Monoclinic RaTe2 from first principles

RaTe2 was derived from RaS2 (C2/c; itself a constructed crystal) by replacing S by Te.

The geometry is from r2SCAN (our DFT code, 540 eV cutoff) under symmetry constraints. Single-point runs followed with the hybrid HSE06 (VASP) and LAK (VASP). Values from PBEsol (our DFT code) follow a separate relaxation.

Computing times, on virtual CPUs of a shared AMD EPYC server
Method | k-points | One run
r2SCAN (our DFT code) | 6×6×3 | 2 min on 1 CPU
PBEsol (our DFT code) | 6×6×3 | 74 s on 1 CPU
LAK (VASP) | 6×6×3 | not given
mTASK (VASP) | 6×6×3 | not given
HSE06 (VASP) | 3×3×2 | not given
One run is the wall time to compute the 6-atom cell from scratch, at fixed geometry with those k-points, plus any analysis of its bands, orbitals and charges, which differs between methods.

Spin-orbit coupling is left out of the properties listed below, though the crystal holds Ra and Te.

data_RaTe2
_symmetry_space_group_name_H-M 'C2/c'
_symmetry_Int_Tables_number 15
_cell_length_a 10.964
_cell_length_b 5.424
_cell_length_c 10.2
_cell_angle_alpha 90
_cell_angle_beta 118.16
_cell_angle_gamma 90
loop_
_atom_site_label
_atom_site_fract_x
_atom_site_fract_y
_atom_site_fract_z
Te1 0.1545 0.3807 0.0303
Ra1 0 0.1215 0.25

Ra has 8 Te at 3.61 to 3.73 Å.

At 0 K, r2SCAN finds no imaginary vibration at the zone centre.

Property | Method and value
Band gap (eV) | r2SCAN gives 0.67, HSE06 gives 1.08, PBEsol gives 0.31, LAK gives 0.87
Formation energy (eV/atom) | r2SCAN gives −1.344, PBEsol gives −1.095
Volume per atom (Å³) | r2SCAN gives 44.56, PBEsol gives 41.72
Bulk modulus (GPa) | PBEsol gives 26
Harmonic-mean electron mass (m_e) | r2SCAN gives 0.156, PBEsol gives 0.101, LAK gives 0.170
Harmonic-mean hole mass (m_e) | r2SCAN gives 1.14, PBEsol gives 0.93, LAK gives 1.15
Shear modulus (GPa) | PBEsol gives 10
Debye temperature from elasticity (K) | PBEsol gives 121

In r2SCAN the gap is indirect; the valence edge is mainly Te p; the conduction edge is mainly Te p. The machine-learned potential PET-MAD-S 1.6 has no result, as it relaxes the parent to another structure.